Relaxed point defects in Tl4P2O7 (P-3m1)

Each is one defect in a periodic cell, named by the atoms that it adds and removes. Nearby atoms may have rearranged, and its site needn't be the most stable one. Unless it was free, the lattice is the bulk crystal's, which may come from another functional.

P in place of one O atom (O41P13Tl24, charge -1), loosely relaxed in r2SCAN:
78
Lattice="8.717 5.0327 0 0 10.0655 0 0 0 14.8835" pbc="T T T"
Tl 5.732 3.455 0.243
Tl 8.71 8.323 0.29
Tl 2.86 8.276 0.396
P 5.519 10.166 1.52
P 8.705 15.021 1.499
P 2.953 4.985 1.564
O 5.258 11.655 1.708
O 1.862 3.962 1.795
O 8.611 6.409 1.929
O 7.47 14.217 1.856
O 4.322 4.503 2.016
O 1.277 9.337 1.979
O 2.601 6.379 2.059
O 4.373 9.318 2.071
P 7.387 9.597 2.249
Tl 2.646 1.549 3.054
Tl 6.129 6.942 3.05
Tl 0.072 6.996 3.382
Tl 5.619 3.452 4.106
Tl 3.135 8.231 4.286
Tl 0.107 3.49 4.589
O 3.074 3.637 5.318
O 4.755 10.893 5.315
O 7.578 5.86 5.412
O 5.834 8.596 5.376
O 1.375 10.531 5.351
O 1.629 5.714 5.532
O 4.152 5.894 5.631
O 7.259 10.649 5.734
O 8.534 13.618 5.833
P 2.937 5.033 5.91
P 5.879 10.038 5.867
P 0.042 10.078 5.926
Tl 2.971 11.723 6.877
Tl 5.938 6.757 7.04
Tl 0.09 6.675 7.308
O 0.153 0.393 7.508
O 2.843 4.772 7.506
O 5.552 9.9 7.458
Tl 5.818 3.397 7.746
Tl 2.927 8.447 7.837
Tl 0.11 3.326 8.057
P 0.034 0.053 9.099
P 2.966 5.02 9.114
P 5.738 10.073 9.057
O 7.493 14.335 9.319
O 3.032 6.516 9.359
O 5.774 11.561 9.358
O 4.238 4.29 9.513
O 1.304 9.37 9.474
O 7.02 9.363 9.46
O 4.492 9.387 9.601
O 1.703 4.384 9.668
O 8.677 6.48 9.707
Tl 5.809 6.902 10.544
Tl 3.029 11.694 10.561
Tl 8.552 11.53 10.792
Tl 5.791 3.545 11.651
Tl 2.74 8.324 11.715
Tl 0.135 3.201 11.89
O 4.151 5.754 12.682
O 5.752 8.62 12.682
O 1.231 10.742 12.68
O 4.515 10.843 12.717
O 8.676 13.59 12.742
O 7.416 5.725 12.801
O 2.892 3.573 12.873
O 1.617 5.77 12.914
O 7.034 10.775 13.035
P 2.917 5.05 13.232
P 5.712 10.049 13.208
P 8.697 15.048 13.153
Tl 2.801 1.631 14.425
Tl 5.76 6.781 14.358
Tl 8.657 11.754 14.621
O 3.128 5.16 14.836
O 5.452 9.837 14.801
O 0.098 10.007 14.771

P in place of one O atom (O41P13Tl24, charge -3), loosely relaxed in r2SCAN:
78
Lattice="8.717 5.0327 0 0 10.0655 0 0 0 14.8835" pbc="T T T"
Tl 5.951 4.423 0.046
Tl 3.884 12.279 0.022
O 2.527 5.264 0.118
Tl 3.423 8.207 0.068
Tl 0.97 2.804 0.384
P 5.842 10.115 1.598
P 2.838 5.259 1.723
O 4.147 4.508 1.917
P 0.056 9.963 1.935
O 5.936 11.583 1.939
O 4.492 9.514 1.989
O 2.933 6.733 2.079
O 7.015 9.295 2.086
O 7.556 14.091 2.119
O 8.452 6.396 2.273
O 1.642 4.595 2.36
O 1.275 9.481 2.722
Tl 5.86 6.928 3.023
Tl 2.949 11.469 3.114
Tl 8.502 11.643 3.163
Tl 5.665 3.451 4.001
Tl 0.128 3.287 4.205
Tl 2.83 8.174 4.253
O 7.316 5.571 5.191
O 4.09 5.611 5.271
O 2.716 3.491 5.419
O 6.956 10.927 5.351
O 0.112 8.576 5.513
O 5.936 8.617 5.518
O 4.433 10.658 5.49
O 1.079 0.849 5.638
O 1.585 5.748 5.613
P 2.85 4.942 5.839
P 8.575 5.004 5.823
P 5.793 10.089 5.852
Tl 5.722 6.588 6.909
Tl 2.87 1.666 7.093
Tl 8.586 11.745 7.096
O 3.135 4.888 7.435
O 8.17 5.061 7.408
O 5.917 10.242 7.468
Tl 2.943 8.288 7.653
Tl 8.59 8.374 7.815
Tl 5.722 3.304 8.041
P 2.846 5.003 9.035
P 8.629 5.018 8.958
O 1.235 9.326 9.039
P 5.752 10.034 9.071
O 1.57 4.241 9.331
O 2.725 6.484 9.331
O 4.358 9.479 9.306
O 0 1.436 9.406
O 6.862 9.079 9.467
O 4.085 4.359 9.628
O 5.922 11.436 9.631
O 7.478 14.345 9.627
Tl 2.56 11.523 10.667
Tl 8.601 12.014 10.719
Tl 6.049 6.462 10.79
Tl 3.244 8.11 11.599
Tl 5.359 3.098 11.899
Tl 8.683 8.728 11.868
O 1.245 9.814 11.989
O 7.847 6.034 12.587
O 5.934 8.594 12.745
O 7.918 13.572 12.743
O 4.44 10.617 12.839
O 6.971 10.886 12.759
O 1.602 6.036 12.85
P 0.009 9.844 12.882
O 2.57 3.704 13.022
O 4.119 5.709 13.063
P 5.795 10.037 13.2
P 2.744 5.173 13.376
Tl 8.49 11.908 14.635
Tl 6.857 7.266 14.716
P 0.983 9.876 14.831
O 5.875 10.011 14.836

P in place of one O atom (O41P13Tl24, charge +2, atomic moments summing to 0.6 μB), loosely relaxed in r2SCAN:
78
Lattice="8.717 5.0327 0 0 10.0655 0 0 0 14.8835" pbc="T T T"
O 0.245 9.965 0.032
O 5.379 10.002 0.037
Tl 5.846 3.537 0.181
Tl 8.704 8.405 0.31
Tl 2.804 8.469 0.498
P 6.26 10.386 1.354
P 2.774 4.99 1.517
P 0.008 0.048 1.638
O 4.037 4.187 1.818
O 8.633 6.563 1.949
O 5.751 11.737 1.851
O 7.439 4.329 1.953
O 2.88 6.437 1.977
O 1.527 4.306 2.072
O 1.249 9.444 2.22
O 5.423 9.332 2.417
Tl 3.37 11.941 3.008
Tl 5.533 6.068 3.064
Tl 0.245 6.338 3.236
P 6.508 8.739 3.497
Tl 6.313 13.325 4.344
Tl 0.577 2.838 4.36
Tl 2.578 8.534 4.383
O 5.763 8.898 4.96
O 7.542 5.72 5.332
O 4.17 5.801 5.276
O 1.633 5.719 5.437
O 0.011 8.528 5.543
O 4.525 11 5.523
O 2.988 3.574 5.56
O 1.351 10.644 5.624
O 7.076 10.941 5.596
P 2.955 5.067 5.826
P 0.005 10.004 5.938
P 5.773 10.255 5.865
Tl 5.81 6.605 6.985
Tl 2.885 1.737 7.245
Tl 0.112 6.669 7.216
O 5.712 9.618 7.296
O 3.103 5.29 7.428
O 8.493 5.048 7.52
Tl 8.667 8.291 7.811
Tl 5.845 3.447 7.852
Tl 2.888 8.366 7.879
P 2.913 5.075 9.026
P 5.771 9.951 8.965
O 5.622 11.444 9.113
P 8.664 5.032 9.153
O 1.609 4.338 9.271
O 7.119 9.406 9.377
O 0.007 1.467 9.538
O 4.138 4.287 9.471
O 4.592 9.154 9.475
O 1.223 9.3 9.457
O 7.399 4.329 9.613
O 2.889 6.496 9.574
Tl 2.96 1.958 10.604
Tl 0.148 6.492 10.617
Tl 5.466 6.689 10.708
Tl 8.488 8.169 11.698
Tl 2.712 8.674 11.716
Tl 6.051 13.391 11.699
O 2.826 3.635 12.734
O 1.632 5.888 12.721
O 1.213 0.773 12.796
O 4.431 10.754 12.757
O 8.594 13.72 12.812
O 5.836 8.632 12.859
O 4.158 5.78 13
O 7.423 5.891 13.106
O 6.944 10.905 13.094
P 2.828 5.08 13.198
P 8.694 5.087 13.319
P 5.688 10.082 13.281
Tl 2.864 1.75 14.371
Tl 0.051 6.805 14.455
Tl 5.701 6.861 14.57
O 2.557 4.983 14.815

P in place of one O atom (O41P13Tl24, charge +4, atomic moments summing to 0.8 μB), loosely relaxed in r2SCAN:
78
Lattice="8.717 5.0327 0 0 10.0655 0 0 0 14.8835" pbc="T T T"
O 2.595 4.874 0.005
Tl 5.83 3.432 0.132
O 0.119 10.082 0.133
O 5.51 9.887 0.222
Tl 0.056 3.362 0.254
Tl 2.728 8.586 0.566
P 6.479 10.382 1.434
P 2.778 4.997 1.575
P 8.579 5.175 1.726
O 4.104 4.279 1.959
O 7.193 4.571 2.012
O 2.891 6.461 1.985
O 5.837 11.641 1.995
O 8.611 6.655 2.085
O 1.564 4.296 2.161
O 1.003 9.392 2.312
O 5.901 9.193 2.601
Tl 5.32 5.962 2.994
Tl 3.391 11.853 2.963
Tl 0.301 6.614 3.142
P 6.485 8.232 3.686
Tl 0.526 3.034 4.28
Tl 2.557 8.714 4.434
Tl 6.282 13.271 4.412
O 4.24 5.61 5.128
O 5.837 8.665 5.084
O 2.71 3.585 5.3
O 7.373 5.781 5.299
O 1.708 5.915 5.33
O 1.185 0.873 5.404
O 0.05 8.69 5.434
O 4.552 10.829 5.398
O 7.107 10.809 5.47
P 2.918 5.064 5.667
P 8.641 5.13 5.83
P 5.813 10.155 5.833
Tl 2.882 1.751 7.116
Tl 5.733 6.55 7.085
Tl 0.109 6.751 7.123
O 3.133 5.124 7.26
O 5.745 9.67 7.309
O 8.553 5.184 7.421
Tl 8.613 8.336 7.768
Tl 5.875 13.436 7.844
Tl 2.909 8.427 7.857
P 2.924 5.037 8.882
P 5.783 9.961 8.999
P 8.67 5.101 9.065
O 1.618 4.317 9.163
O 5.619 11.45 9.181
O 4.144 4.272 9.373
O 2.891 6.479 9.365
O 1.219 9.355 9.379
O 7.137 9.42 9.397
O 0.01 1.529 9.484
O 7.394 4.392 9.487
O 4.605 9.143 9.472
Tl 2.928 2.019 10.573
Tl 0.285 6.458 10.565
Tl 5.44 6.627 10.762
Tl 6.13 13.281 11.605
Tl 8.445 8.175 11.665
Tl 2.718 8.774 11.694
O 2.923 3.602 12.776
O 1.678 5.829 12.776
O 1.17 0.776 12.883
O 8.517 13.749 12.929
O 5.896 8.57 12.997
O 4.432 10.644 12.958
O 4.199 5.768 13.11
O 7.367 5.939 13.137
O 6.951 10.875 13.218
P 2.881 5.038 13.257
P 8.626 5.127 13.396
P 5.727 10.014 13.437
Tl 2.851 1.74 14.396
Tl 0.129 6.808 14.446
Tl 5.697 6.838 14.651

P in place of one O atom (O41P13Tl24, charge -2, atomic moments summing to 0.4 μB), loosely relaxed in r2SCAN:
78
Lattice="8.717 5.0327 0 0 10.0655 0 0 0 14.8835" pbc="T T T"
O 2.644 5.07 0.097
Tl 3.328 8.183 0.159
Tl 5.783 3.542 0.263
Tl 0.129 3.268 0.401
P 5.864 10.134 1.594
P 2.824 5.124 1.716
P 0.092 10.077 1.889
O 4.148 4.455 2.038
O 4.503 9.563 1.982
O 5.987 11.601 1.967
O 8.409 6.511 2.145
O 2.784 6.602 2.071
O 7.025 9.312 2.143
O 7.618 14.17 2.081
O 1.613 4.374 2.243
O 1.309 9.683 2.719
Tl 5.879 7.016 3.063
Tl 8.505 11.673 3.134
Tl 3.103 11.587 3.25
Tl 5.748 3.596 4.13
Tl 2.769 8.183 4.205
Tl 0.203 3.307 4.281
O 7.404 5.668 5.168
O 4.156 5.652 5.298
O 6.997 10.938 5.342
O 2.791 3.528 5.457
O 0.129 8.619 5.453
O 5.934 8.644 5.459
O 4.465 10.706 5.495
O 1.641 5.78 5.574
O 1.167 0.86 5.657
P 8.638 5.046 5.806
P 5.823 10.111 5.834
P 2.906 4.989 5.855
Tl 5.781 6.659 6.918
Tl 2.928 1.7 7.139
Tl 8.634 11.776 7.054
O 8.21 5.063 7.384
O 3.155 4.978 7.452
O 5.96 10.207 7.452
Tl 2.987 8.29 7.689
Tl 8.644 8.437 7.825
Tl 5.751 3.341 8.002
P 8.663 5.045 8.936
O 1.302 9.418 9.026
P 2.891 5.037 9.059
P 5.797 10.063 9.062
O 1.619 4.264 9.347
O 4.419 9.482 9.324
O 2.777 6.513 9.391
O 8.682 6.498 9.389
O 6.933 9.148 9.489
O 4.14 4.379 9.62
O 5.94 11.482 9.586
O 7.535 14.332 9.601
Tl 2.58 11.492 10.635
Tl 6.103 6.517 10.693
Tl 8.598 12.063 10.717
Tl 3.259 8.106 11.627
Tl 8.694 8.761 11.769
Tl 5.298 3.106 11.858
O 1.187 9.842 11.941
O 7.827 6.09 12.665
O 5.937 8.56 12.808
O 6.978 10.849 12.75
O 7.895 13.619 12.797
O 2.644 3.641 12.922
O 1.693 5.985 12.874
O 4.448 10.597 12.94
P 8.714 14.92 12.889
O 4.203 5.633 13.051
P 5.816 10.011 13.255
P 2.824 5.087 13.365
Tl 6.208 6.655 14.567
Tl 8.637 11.907 14.563
Tl 3.115 1.94 14.829
P 1.054 9.896 14.8
O 5.981 9.996 14.874
